Relaxed crystal structures

Ca2BeN2 (C2/m), relaxed in r2SCAN:
{"group": "C2/m", "cell": {"a": 10.736, "b": 4.743, "c": 7.602, "beta": 131.74}, "sites": [["Ca", "4i", 0.8323, 0, 0.4677], ["Ca", "4i", 0.5995, 0, 0.8046], ["Be", "4i", 0.1216, 0, 0.1496], ["N", "4i", 0.3118, 0, 0.4041], ["N", "4i", 0.0572, 0, 0.8805]]}
